Relaxed structures from a DFT study of a free-standing 0.99 nm diameter [0001] nanowire of Ru (P63/mmc); 24 atoms per repeat

They can include metastable forms, forms that only their symmetry keeps from distorting, and reference structures, such as a clean host or a free molecule. Many lattices were held, and may come from another functional.

A wire (24 Ru atoms), relaxed in PBEsol:
24
Lattice="4.2646 0 0 0 19.3 0 0 -9.65 16.7143" pbc="T F F"
Ru 1.066 3.568 4.611
Ru 1.066 6.082 4.611
Ru 3.198 4.825 5.284
Ru 3.198 2.209 5.396
Ru 3.198 7.441 5.396
Ru 1.066 2.164 6.821
Ru 1.066 4.825 6.796
Ru 1.066 7.486 6.821
Ru 3.198 0.952 7.572
Ru 3.198 3.473 7.577
Ru 3.198 6.177 7.577
Ru 3.198 8.697 7.572
Ru 1.066 0.952 9.142
Ru 1.066 3.473 9.138
Ru 1.066 6.177 9.138
Ru 1.066 8.697 9.142
Ru 3.198 2.164 9.894
Ru 3.198 4.825 9.918
Ru 3.198 7.486 9.894
Ru 1.066 2.209 11.319
Ru 1.066 7.441 11.319
Ru 1.066 4.825 11.43
Ru 3.198 3.568 12.103
Ru 3.198 6.082 12.103

A wire (24 Ru atoms), relaxed in r2SCAN:
24
Lattice="4.2646 0 0 0 19.3 0 0 -9.65 16.7143" pbc="T F F"
Ru 1.066 3.529 4.56
Ru 1.066 6.123 4.566
Ru 3.198 2.195 5.314
Ru 3.198 4.827 5.261
Ru 3.198 7.47 5.338
Ru 1.066 2.158 6.812
Ru 1.066 4.819 6.776
Ru 1.066 7.508 6.808
Ru 3.198 0.873 7.597
Ru 3.198 3.438 7.565
Ru 3.198 6.199 7.564
Ru 3.198 8.762 7.576
Ru 1.066 0.895 9.131
Ru 1.066 3.46 9.145
Ru 1.066 8.757 9.129
Ru 1.066 6.191 9.153
Ru 3.198 2.131 9.912
Ru 3.198 7.508 9.904
Ru 3.198 4.818 9.955
Ru 1.066 2.19 11.374
Ru 1.066 4.829 11.44
Ru 1.066 7.466 11.378
Ru 3.198 3.508 12.159
Ru 3.198 6.146 12.156
